Relaxed structures from a DFT study of Cu on Ir's site at the 1/2⟨110⟩ 60° dislocation in Ir (Fm-3m)

They can include metastable forms and reference structures, such as a clean host or a free molecule. Learned potentials proposed many of the starting structures, and made any amorphous part.

The defect in the dipole's cell (CuIr629), relaxed in PBEsol with the first 417 atoms held:
630
Lattice="41.2196 0 -0.6772 1.2199 26.5685 0.7014 0 0 8.1259" pbc="T T T"
Ir 34.02 0.874 -0.262
Ir 29.19 1.041 -0.292
Ir 24.336 1.26 -0.314
Ir 38.848 0.854 -0.192
Ir 35.643 3.057 -0.193
Ir 30.854 3.17 -0.224
Ir 26.027 3.374 -0.24
Ir 32.51 5.323 -0.163
Ir 27.737 5.492 -0.171
Ir 22.82 5.698 -0.175
Ir 40.429 3.069 -0.131
Ir 37.247 5.254 -0.142
Ir 24.94 7.872 -0.109
Ir 20.484 8.04 -0.073
Ir 26.536 10.019 -0.053
Ir 16.011 7.983 0.024
Ir 21.998 10.23 -0.01
Ir 23.564 12.403 0.025
Ir 17.475 10.246 0.074
Ir 19.005 12.484 0.07
Ir 15.953 14.682 0.139
Ir 20.551 14.695 0.09
Ir 22.118 16.889 0.12
Ir 12.946 10.178 0.213
Ir 14.444 12.432 0.158
Ir 11.351 14.57 0.23
Ir 23.715 19.074 0.159
Ir 25.382 21.24 0.206
Ir 11.497 7.925 0.259
Ir 9.859 12.287 0.304
Ir 27.056 23.379 0.269
Ir 28.732 25.497 0.338
Ir 23.893 25.694 0.313
Ir 8.376 9.992 0.387
Ir 5.27 12.09 0.448
Ir 6.76 14.384 0.36
Ir 2.274 7.549 0.544
Ir 6.922 7.704 0.468
Ir 3.773 9.811 0.503
Ir 2.463 0.949 0.604
Ir 3.997 3.19 0.607
Ir 0.762 5.301 0.563
Ir 5.506 5.436 0.586
Ir 7.292 1.122 0.678
Ir 8.803 3.365 0.669
Ir 10.305 5.602 0.677
Ir 12.145 1.304 0.775
Ir 17.028 1.386 0.948
Ir 13.699 3.519 0.879
Ir 21.9 1.357 1.022
Ir 18.641 3.585 1.041
Ir 36.431 0.846 1.119
Ir 31.609 0.943 1.074
Ir 26.766 1.15 1.052
Ir 33.252 3.097 1.143
Ir 28.447 3.265 1.122
Ir 23.597 3.489 1.104
Ir 15.245 5.711 1.092
Ir 38.034 3.048 1.187
Ir 34.88 5.274 1.2
Ir 39.614 5.263 1.228
Ir 30.131 5.398 1.186
Ir 25.317 5.599 1.183
Ir 20.22 5.746 1.175
Ir 27.206 7.746 1.238
Ir 18.258 8.008 1.315
Ir 22.705 7.995 1.259
Ir 24.265 10.141 1.319
Ir 2.131 25.277 1.271
Ir 19.733 10.259 1.379
Ir 21.284 12.469 1.398
Ir 22.851 14.649 1.43
Ir 5.482 23.209 1.39
Ir 6.988 25.452 1.382
Ir 13.752 7.978 1.495
Ir 15.216 10.219 1.49
Ir 16.726 12.467 1.462
Ir 13.652 14.636 1.533
Ir 18.251 14.704 1.465
Ir 24.428 16.827 1.468
Ir 15.171 16.891 1.512
Ir 19.802 16.921 1.481
Ir 12.038 19.034 1.535
Ir 16.707 19.131 1.51
Ir 21.382 19.122 1.511
Ir 8.789 21.141 1.481
Ir 13.537 21.285 1.504
Ir 18.272 21.353 1.531
Ir 10.291 23.387 1.456
Ir 15.081 23.522 1.514
Ir 11.82 25.629 1.454
Ir 12.154 12.372 1.579
Ir 9.054 14.484 1.645
Ir 10.546 16.768 1.584
Ir 7.398 18.868 1.626
Ir 23.007 21.306 1.554
Ir 24.653 23.467 1.613
Ir 19.867 23.557 1.579
Ir 16.652 25.742 1.564
Ir 21.483 25.749 1.647
Ir 9.222 7.81 1.74
Ir 10.664 10.097 1.656
Ir 7.565 12.187 1.735
Ir 5.95 16.577 1.71
Ir 26.309 25.604 1.682
Ir 6.079 9.893 1.807
Ir 0.049 0.886 1.904
Ir 1.602 3.119 1.934
Ir 3.131 5.362 1.928
Ir 4.603 7.618 1.871
Ir 4.875 1.031 1.997
Ir 6.399 3.274 1.99
Ir 7.892 5.521 1.958
Ir 9.719 1.218 2.072
Ir 11.224 3.461 2.081
Ir 14.583 1.353 2.225
Ir 19.468 1.397 2.347
Ir 16.165 3.555 2.34
Ir 12.782 5.647 2.277
Ir 34.02 0.874 2.447
Ir 29.19 1.041 2.416
Ir 24.336 1.26 2.395
Ir 21.138 3.581 2.435
Ir 38.848 0.854 2.517
Ir 35.643 3.057 2.515
Ir 30.854 3.17 2.485
Ir 26.027 3.374 2.469
Ir 32.51 5.323 2.546
Ir 27.737 5.492 2.538
Ir 17.706 5.741 2.507
Ir 22.82 5.698 2.534
Ir 40.429 3.069 2.577
Ir 37.247 5.254 2.567
Ir 24.94 7.872 2.6
Ir 20.484 8.04 2.636
Ir 16.011 7.983 2.732
Ir 26.536 10.019 2.656
Ir 21.998 10.23 2.698
Ir 23.564 12.403 2.733
Ir 4.559 25.355 2.693
Ir 17.475 10.246 2.783
Ir 19.005 12.484 2.778
Ir 15.953 14.682 2.848
Ir 20.551 14.695 2.799
Ir 17.486 16.921 2.847
Ir 22.118 16.889 2.828
Ir 6.395 21.055 2.807
Ir 11.166 21.22 2.848
Ir 7.888 23.301 2.78
Ir 12.688 23.464 2.837
Ir 9.407 25.544 2.772
Ir 12.946 10.178 2.922
Ir 14.444 12.432 2.867
Ir 11.351 14.57 2.938
Ir 12.857 16.839 2.896
Ir 9.711 18.96 2.923
Ir 14.371 19.093 2.871
Ir 19.045 19.142 2.863
Ir 23.715 19.074 2.867
Ir 25.382 21.24 2.915
Ir 15.905 21.333 2.87
Ir 20.639 21.343 2.898
Ir 17.475 23.554 2.904
Ir 14.233 25.7 2.857
Ir 11.497 7.925 2.968
Ir 9.859 12.287 3.013
Ir 8.244 16.68 2.993
Ir 27.056 23.379 2.977
Ir 22.258 23.529 2.953
Ir 28.732 25.497 3.046
Ir 23.893 25.694 3.022
Ir 19.07 25.762 2.969
Ir 8.376 9.992 3.096
Ir 6.76 14.384 3.069
Ir 6.922 7.704 3.177
Ir 3.773 9.811 3.212
Ir 5.27 12.09 3.156
Ir 2.463 0.949 3.312
Ir 3.997 3.19 3.316
Ir 0.762 5.301 3.272
Ir 5.506 5.436 3.295
Ir 2.274 7.549 3.253
Ir 7.292 1.122 3.386
Ir 8.803 3.365 3.377
Ir 10.305 5.602 3.386
Ir 12.145 1.304 3.484
Ir 13.699 3.519 3.587
Ir 17.028 1.386 3.657
Ir 21.9 1.357 3.731
Ir 18.641 3.585 3.749
Ir 36.431 0.846 3.828
Ir 31.609 0.943 3.783
Ir 26.766 1.15 3.761
Ir 28.447 3.265 3.831
Ir 23.597 3.489 3.813
Ir 15.245 5.711 3.801
Ir 38.034 3.048 3.895
Ir 33.252 3.097 3.852
Ir 34.88 5.274 3.908
Ir 39.614 5.263 3.937
Ir 30.131 5.398 3.894
Ir 25.317 5.599 3.892
Ir 20.22 5.746 3.883
Ir 27.206 7.746 3.947
Ir 18.258 8.008 4.023
Ir 22.705 7.995 3.968
Ir 24.265 10.141 4.028
Ir 2.131 25.277 3.98
Ir 19.733 10.259 4.088
Ir 21.284 12.469 4.106
Ir 22.851 14.649 4.139
Ir 5.482 23.209 4.098
Ir 6.988 25.452 4.091
Ir 13.752 7.978 4.203
Ir 15.216 10.219 4.199
Ir 16.726 12.467 4.17
Ir 13.652 14.636 4.241
Ir 18.251 14.704 4.174
Ir 24.428 16.827 4.177
Ir 15.171 16.891 4.221
Ir 19.802 16.921 4.19
Ir 12.038 19.034 4.244
Ir 16.707 19.132 4.218
Ir 21.382 19.122 4.219
Ir 8.789 21.141 4.19
Ir 13.537 21.285 4.213
Ir 18.272 21.353 4.239
Ir 10.291 23.387 4.164
Ir 15.081 23.522 4.222
Ir 11.82 25.629 4.163
Ir 12.154 12.372 4.288
Ir 10.546 16.768 4.292
Ir 7.398 18.868 4.335
Ir 23.007 21.306 4.263
Ir 24.653 23.467 4.322
Ir 19.867 23.557 4.287
Ir 16.652 25.742 4.273
Ir 9.222 7.81 4.449
Ir 10.664 10.097 4.365
Ir 7.565 12.187 4.444
Ir 9.054 14.484 4.353
Ir 5.95 16.577 4.419
Ir 26.309 25.604 4.39
Ir 21.483 25.749 4.355
Ir 6.079 9.893 4.516
Ir 0.049 0.886 4.613
Ir 1.602 3.119 4.642
Ir 3.131 5.362 4.637
Ir 4.603 7.618 4.579
Ir 4.875 1.031 4.705
Ir 6.399 3.274 4.699
Ir 7.892 5.521 4.667
Ir 9.719 1.218 4.78
Ir 11.224 3.461 4.79
Ir 14.583 1.353 4.933
Ir 16.165 3.555 5.048
Ir 12.782 5.647 4.985
Ir 29.19 1.041 5.125
Ir 24.336 1.26 5.103
Ir 19.468 1.397 5.056
Ir 21.138 3.581 5.144
Ir 34.02 0.874 5.156
Ir 38.848 0.854 5.226
Ir 35.643 3.057 5.224
Ir 30.854 3.17 5.194
Ir 26.027 3.374 5.178
Ir 27.737 5.492 5.246
Ir 17.706 5.741 5.216
Ir 22.82 5.698 5.243
Ir 40.429 3.069 5.286
Ir 32.51 5.323 5.254
Ir 37.247 5.254 5.275
Ir 24.94 7.872 5.308
Ir 20.484 8.04 5.344
Ir 16.011 7.983 5.441
Ir 26.536 10.019 5.365
Ir 21.998 10.23 5.407
Ir 23.564 12.403 5.442
Ir 4.559 25.355 5.402
Ir 17.475 10.246 5.492
Ir 19.005 12.484 5.487
Ir 20.551 14.695 5.508
Ir 22.118 16.889 5.537
Ir 6.395 21.055 5.516
Ir 7.888 23.301 5.489
Ir 12.688 23.464 5.546
Ir 9.407 25.544 5.481
Ir 12.946 10.178 5.63
Ir 14.444 12.432 5.576
Ir 11.351 14.57 5.647
Ir 15.953 14.682 5.556
Ir 12.857 16.839 5.605
Ir 17.486 16.921 5.556
Ir 9.711 18.96 5.631
Ir 14.371 19.093 5.58
Ir 19.045 19.142 5.572
Ir 23.715 19.074 5.576
Ir 11.166 21.22 5.557
Ir 25.382 21.24 5.623
Ir 15.905 21.333 5.579
Ir 20.639 21.343 5.607
Ir 17.475 23.554 5.613
Ir 14.233 25.7 5.565
Ir 11.497 7.925 5.676
Ir 9.859 12.287 5.722
Ir 8.244 16.68 5.702
Ir 27.056 23.379 5.686
Ir 22.258 23.529 5.662
Ir 23.893 25.694 5.73
Ir 19.07 25.762 5.678
Ir 8.376 9.992 5.804
Ir 6.76 14.384 5.778
Ir 28.732 25.497 5.755
Ir 6.922 7.704 5.885
Ir 3.773 9.811 5.921
Ir 5.27 12.09 5.865
Ir 2.463 0.949 6.021
Ir 3.997 3.19 6.024
Ir 0.762 5.301 5.981
Ir 5.506 5.436 6.003
Ir 2.274 7.549 5.961
Ir 7.292 1.122 6.095
Ir 8.803 3.365 6.086
Ir 10.305 5.602 6.094
Ir 12.145 1.304 6.192
Ir 13.699 3.519 6.296
Ir 17.028 1.386 6.366
Ir 21.9 1.357 6.439
Ir 36.431 0.846 6.537
Ir 31.609 0.943 6.492
Ir 26.766 1.15 6.47
Ir 28.447 3.265 6.539
Ir 23.597 3.489 6.521
Ir 18.641 3.585 6.458
Ir 15.245 5.711 6.509
Ir 38.034 3.048 6.604
Ir 33.252 3.097 6.561
Ir 34.88 5.274 6.617
Ir 39.614 5.263 6.645
Ir 30.131 5.398 6.603
Ir 25.317 5.599 6.6
Ir 20.22 5.746 6.592
Ir 27.206 7.746 6.655
Ir 18.258 8.008 6.732
Ir 22.705 7.995 6.677
Ir 24.265 10.141 6.737
Ir 2.131 25.277 6.689
Ir 19.733 10.259 6.796
Ir 21.284 12.469 6.815
Ir 22.851 14.649 6.848
Ir 5.482 23.209 6.807
Ir 6.988 25.452 6.799
Ir 13.752 7.978 6.912
Ir 15.216 10.219 6.908
Ir 16.726 12.467 6.879
Ir 18.251 14.704 6.882
Ir 24.428 16.827 6.886
Ir 15.171 16.891 6.929
Ir 19.802 16.921 6.899
Ir 16.707 19.132 6.927
Ir 21.382 19.122 6.928
Ir 8.789 21.141 6.899
Ir 13.537 21.285 6.922
Ir 18.272 21.353 6.948
Ir 10.291 23.387 6.873
Ir 15.081 23.522 6.931
Ir 11.82 25.629 6.871
Ir 12.154 12.372 6.997
Ir 13.652 14.636 6.95
Ir 10.546 16.768 7.001
Ir 7.398 18.868 7.043
Ir 12.038 19.034 6.952
Ir 23.007 21.306 6.971
Ir 24.653 23.467 7.03
Ir 19.867 23.557 6.996
Ir 16.652 25.742 6.982
Ir 10.664 10.097 7.074
Ir 9.054 14.484 7.062
Ir 5.95 16.577 7.128
Ir 26.309 25.604 7.099
Ir 21.483 25.749 7.064
Ir 9.222 7.81 7.158
Ir 6.079 9.893 7.224
Ir 7.565 12.187 7.153
Ir 0.049 0.886 7.322
Ir 3.131 5.362 7.346
Ir 4.603 7.618 7.288
Ir 4.875 1.031 7.414
Ir 1.602 3.119 7.351
Ir 6.399 3.274 7.407
Ir 7.892 5.521 7.376
Ir 9.719 1.218 7.489
Ir 11.224 3.461 7.498
Ir 14.583 1.353 7.642
Ir 12.782 5.647 7.694
Ir 19.468 1.397 7.765
Ir 16.165 3.555 7.757
Ir 21.138 3.581 7.852
Ir 17.706 5.741 7.925
Ir 4.559 25.355 8.11
Ir 6.395 21.055 8.225
Ir 7.888 23.301 8.198
Ir 9.407 25.544 8.19
Ir 12.857 16.839 8.313
Ir 17.486 16.921 8.265
Ir 9.711 18.96 8.34
Ir 14.371 19.093 8.289
Ir 19.045 19.142 8.28
Ir 11.166 21.22 8.266
Ir 15.905 21.333 8.287
Ir 20.639 21.343 8.316
Ir 12.688 23.464 8.254
Ir 17.475 23.554 8.321
Ir 14.233 25.7 8.274
Ir 8.244 16.68 8.411
Ir 22.258 23.529 8.371
Ir 19.07 25.762 8.387
Ir 34.148 7.499 -0.119
Ir 38.822 7.468 -0.116
Ir 29.502 7.641 -0.12
Ir 35.734 9.694 -0.087
Ir 40.366 9.703 -0.112
Ir 31.118 9.818 -0.073
Ir 37.29 11.902 -0.066
Ir 38.812 14.139 -0.055
Ir 40.329 16.382 -0.075
Ir 41.8 18.628 -0.056
Ir 32.695 11.986 -0.033
Ir 28.119 12.183 -0.007
Ir 34.27 14.152 -0.001
Ir 29.713 14.352 0.036
Cu 35.818 16.333 0.027
Ir 25.147 14.571 0.064
Ir 31.298 16.507 0.081
Ir 26.731 16.741 0.107
Ir 32.877 18.643 0.14
Ir 37.29 18.589 0.091
Ir 28.346 18.902 0.158
Ir 35.233 20.867 0.22
Ir 30.177 21.049 0.212
Ir 40.236 20.884 0.269
Ir 36.834 23.015 0.34
Ir 31.897 23.159 0.287
Ir 3.661 16.477 0.446
Ir 38.463 25.213 0.426
Ir 33.594 25.282 0.365
Ir 2.169 14.212 0.515
Ir 41.78 23.074 0.464
Ir 0.67 11.953 0.552
Ir 36.484 7.469 1.237
Ir 41.159 7.497 1.234
Ir 31.818 7.559 1.233
Ir 33.42 9.735 1.275
Ir 38.051 9.68 1.258
Ir 28.819 9.905 1.288
Ir 34.992 11.922 1.305
Ir 39.589 11.915 1.262
Ir 30.402 12.074 1.334
Ir 36.539 14.128 1.323
Ir 41.099 14.161 1.253
Ir 38.057 16.355 1.32
Ir 3.972 20.984 1.346
Ir 25.842 12.3 1.363
Ir 31.992 14.242 1.372
Ir 27.434 14.467 1.405
Ir 33.577 16.407 1.408
Ir 39.544 18.621 1.394
Ir 29.018 16.633 1.452
Ir 35.091 18.582 1.49
Ir 30.627 18.786 1.507
Ir 26.039 19 1.514
Ir 32.637 20.936 1.567
Ir 37.771 20.857 1.591
Ir 27.769 21.151 1.565
Ir 29.471 23.273 1.632
Ir 39.317 23.04 1.74
Ir 34.338 23.053 1.66
Ir 36.028 25.217 1.745
Ir 31.159 25.387 1.703
Ir 4.464 14.287 1.794
Ir 40.908 25.242 1.845
Ir 1.461 9.748 1.895
Ir 2.971 12.012 1.86
Ir 1.382 16.412 1.886
Ir 2.836 18.654 1.851
Ir 1.473 20.936 2.42
Ir 34.148 7.5 2.589
Ir 38.822 7.468 2.594
Ir 29.502 7.641 2.589
Ir 35.733 9.69 2.622
Ir 40.366 9.702 2.596
Ir 31.114 9.81 2.637
Ir 37.291 11.905 2.636
Ir 40.328 16.377 2.621
Ir 41.801 18.629 2.65
Ir 32.694 11.985 2.675
Ir 28.119 12.183 2.701
Ir 38.817 14.137 2.651
Ir 34.27 14.163 2.704
Ir 29.712 14.35 2.743
Ir 35.82 16.356 2.741
Ir 3.045 23.113 2.667
Ir 25.148 14.571 2.773
Ir 31.3 16.508 2.781
Ir 26.732 16.741 2.817
Ir 37.31 18.564 2.789
Ir 32.864 18.65 2.857
Ir 28.346 18.903 2.867
Ir 35.213 20.876 2.931
Ir 30.178 21.048 2.92
Ir 40.236 20.881 2.981
Ir 36.831 23.012 3.049
Ir 31.898 23.16 2.996
Ir 5.104 18.754 3.079
Ir 38.461 25.212 3.135
Ir 33.595 25.281 3.073
Ir 2.169 14.212 3.224
Ir 3.66 16.477 3.154
Ir 41.777 23.073 3.172
Ir 0.669 11.953 3.26
Ir 36.485 7.47 3.946
Ir 41.159 7.498 3.943
Ir 31.818 7.558 3.943
Ir 33.421 9.738 3.983
Ir 38.046 9.697 3.966
Ir 28.818 9.906 3.998
Ir 34.993 11.926 4.014
Ir 39.591 11.915 3.97
Ir 30.402 12.075 4.043
Ir 36.547 14.126 4.038
Ir 41.101 14.16 3.961
Ir 38.083 16.348 4.042
Ir 25.842 12.301 4.071
Ir 31.99 14.242 4.083
Ir 27.434 14.469 4.114
Ir 33.559 16.411 4.125
Ir 39.545 18.615 4.105
Ir 3.973 20.983 4.056
Ir 29.035 16.63 4.16
Ir 35.09 18.577 4.188
Ir 30.623 18.787 4.219
Ir 26.04 19 4.222
Ir 37.766 20.85 4.293
Ir 32.637 20.942 4.276
Ir 27.771 21.152 4.273
Ir 29.471 23.274 4.34
Ir 34.348 23.048 4.368
Ir 39.313 23.038 4.448
Ir 31.16 25.386 4.412
Ir 4.463 14.288 4.502
Ir 36.027 25.216 4.454
Ir 1.461 9.748 4.603
Ir 2.971 12.012 4.568
Ir 1.363 16.412 4.596
Ir 2.835 18.651 4.558
Ir 40.905 25.24 4.553
Ir 1.476 20.936 5.127
Ir 34.148 7.5 5.298
Ir 38.821 7.469 5.3
Ir 29.502 7.641 5.297
Ir 35.733 9.69 5.331
Ir 40.366 9.703 5.304
Ir 31.114 9.81 5.343
Ir 40.331 16.377 5.349
Ir 37.292 11.899 5.351
Ir 32.694 11.985 5.385
Ir 28.119 12.184 5.411
Ir 38.821 14.133 5.359
Ir 34.27 14.162 5.423
Ir 35.827 16.348 5.436
Ir 41.8 18.629 5.363
Ir 3.046 23.114 5.376
Ir 29.712 14.351 5.454
Ir 25.147 14.571 5.481
Ir 31.301 16.511 5.509
Ir 26.732 16.741 5.524
Ir 37.307 18.568 5.516
Ir 32.874 18.65 5.56
Ir 28.344 18.903 5.576
Ir 30.177 21.048 5.629
Ir 35.184 20.863 5.654
Ir 40.235 20.881 5.688
Ir 31.898 23.159 5.704
Ir 5.103 18.754 5.787
Ir 36.821 23.003 5.755
Ir 38.456 25.21 5.843
Ir 33.595 25.281 5.784
Ir 2.169 14.212 5.932
Ir 3.659 16.476 5.861
Ir 41.779 23.073 5.881
Ir 0.669 11.954 5.969
Ir 36.484 7.469 6.655
Ir 41.158 7.497 6.651
Ir 31.817 7.558 6.651
Ir 33.42 9.735 6.691
Ir 38.051 9.68 6.675
Ir 28.819 9.905 6.707
Ir 34.993 11.923 6.724
Ir 39.589 11.914 6.681
Ir 36.547 14.11 6.739
Ir 41.099 14.16 6.671
Ir 30.401 12.074 6.75
Ir 25.842 12.3 6.78
Ir 31.991 14.242 6.793
Ir 27.433 14.467 6.823
Ir 38.064 16.348 6.759
Ir 33.579 16.401 6.841
Ir 39.542 18.616 6.817
Ir 3.973 20.984 6.764
Ir 29.018 16.633 6.868
Ir 35.111 18.553 6.911
Ir 30.628 18.785 6.926
Ir 26.038 19 6.931
Ir 32.635 20.937 6.986
Ir 37.772 20.86 7.001
Ir 27.769 21.151 6.982
Ir 29.471 23.274 7.048
Ir 34.337 23.051 7.08
Ir 31.159 25.387 7.121
Ir 4.463 14.288 7.211
Ir 39.318 23.042 7.157
Ir 36.026 25.216 7.162
Ir 1.461 9.748 7.311
Ir 2.971 12.012 7.276
Ir 1.382 16.411 7.303
Ir 2.837 18.653 7.267
Ir 40.908 25.241 7.261
Ir 1.477 20.936 7.836
Ir 3.046 23.114 8.084
Ir 5.104 18.754 8.496
